Relaxed structures from a DFT study of a 3-layer stack of GaSe in AbbA CaaC AccA stacking; sites lettered from the bottom, anions in capitals

They can include metastable forms, forms that only their symmetry keeps from distorting, and reference structures, such as a clean host or a free molecule. Many lattices were held, and may come from another functional.

A free-standing sheet (6 Ga and 6 Se atoms), relaxed in r2SCAN+rVV10:
12
Lattice="3.2484 -1.8754 0 3.2484 1.8754 0 0 0 35" pbc="T T F"
Se 0 0 7.057
Ga 2.166 0 8.22
Ga 2.166 0 10.652
Se 0 0 11.815
Se 4.331 0 15.111
Ga 0 0 16.273
Ga 0 0 18.706
Se 4.331 0 19.868
Se 0 0 23.195
Ga 4.331 0 24.358
Ga 4.331 0 26.791
Se 0 0 27.953

A free-standing sheet (6 Ga and 6 Se atoms), relaxed in rev-vdW-DF2:
12
Lattice="3.2759 -1.8914 0 3.2759 1.8914 0 0 0 35" pbc="T T F"
Se 0 0 7.046
Ga 2.184 0 8.228
Ga 2.184 0 10.68
Se 0 0 11.864
Se 4.368 0 15.079
Ga 0 0 16.263
Ga 0 0 18.715
Se 4.368 0 19.899
Se 0 0 23.147
Ga 4.368 0 24.332
Ga 4.368 0 26.783
Se 0 0 27.966

A free-standing sheet (6 Ga and 6 Se atoms), relaxed in optB86b-vdW:
12
Lattice="3.2677 -1.8866 0 3.2677 1.8866 0 0 0 35" pbc="T T F"
Se 0 0 7.047
Ga 2.178 0 8.233
Ga 2.178 0 10.679
Se 0 0 11.866
Se 4.357 0 15.08
Ga 0 0 16.267
Ga 0 0 18.714
Se 4.357 0 19.9
Se 0 0 23.144
Ga 4.357 0 24.331
Ga 4.357 0 26.777
Se 0 0 27.963

A free-standing sheet (6 Ga and 6 Se atoms), relaxed in LDA:
12
Lattice="3.2099 -1.8532 0 3.2099 1.8532 0 0 0 35" pbc="T T F"
Se 0 0 7.275
Ga 2.14 0 8.441
Ga 2.14 0 10.846
Se 0 0 12.015
Se 4.28 0 15.111
Ga 0 0 16.281
Ga 0 0 18.686
Se 4.28 0 19.856
Se 0 0 23
Ga 4.28 0 24.171
Ga 4.28 0 26.575
Se 0 0 27.742
